Relaxed structures from a DFT study of gaseous SnMe(OMe)2; name: dimethoxo(methyl)tin

They can include metastable forms and fragments. An ion may have rearranged or come apart. Learned potentials proposed many of the starting structures.

The neutral form of SnMe(OMe)2 (3 C, 9 H, 2 O and 1 Sn atoms, doublet), relaxed in ωB97X-D3(BJ):
15
pbc="F F F"
Sn 0.559 0.979 -0.343
C 1.789 0.654 -2.069
H 1.9 -0.436 -2.17
H 2.774 1.122 -1.947
H 1.277 1.065 -2.95
C 0.545 -0.667 2.182
O 0.996 -0.537 0.851
H 0.895 -1.635 2.579
H 0.944 0.128 2.84
H -0.558 -0.651 2.26
C -2.249 -0.025 -0.214
O -1.262 0.596 -1.011
H -2.544 0.599 0.652
H -3.15 -0.186 -0.829
H -1.916 -1.007 0.169

The cation of SnMe(OMe)2 (3 C, 9 H, 2 O and 1 Sn atoms, charge +1, singlet), relaxed in ωB97X-D3(BJ):
15
pbc="F F F"
Sn 0.6 0.2 -0.691
C 1.934 0.635 -2.234
H 2.357 -0.315 -2.591
H 2.729 1.275 -1.828
H 1.379 1.141 -3.035
C 0.443 -0.656 2.195
O 1.212 -0.313 1.024
H 1.143 -1.12 2.903
H 0.015 0.249 2.651
H -0.356 -1.374 1.958
C -2.333 0.039 -0.016
O -1.27 0.306 -0.956
H -2.147 0.524 0.953
H -3.25 0.454 -0.455
H -2.456 -1.046 0.122

The anion of SnMe(OMe)2 (3 C, 9 H, 2 O and 1 Sn atoms, charge -1, singlet), relaxed in ωB97X-D3(BJ):
15
pbc="F F F"
Sn -0.215 0.525 1.489
C 1.882 -0.166 1.333
H 2.144 -0.333 0.275
H 2.571 0.591 1.748
H 2.029 -1.108 1.892
C -0.48 -1.795 -0.405
O -1.066 -1.192 0.705
H -0.125 -1.06 -1.159
H -1.209 -2.463 -0.916
H 0.398 -2.426 -0.139
C -1.209 1.89 -0.972
O -0.038 1.473 -0.352
H -1.781 1.048 -1.425
H -0.985 2.606 -1.794
H -1.915 2.408 -0.282
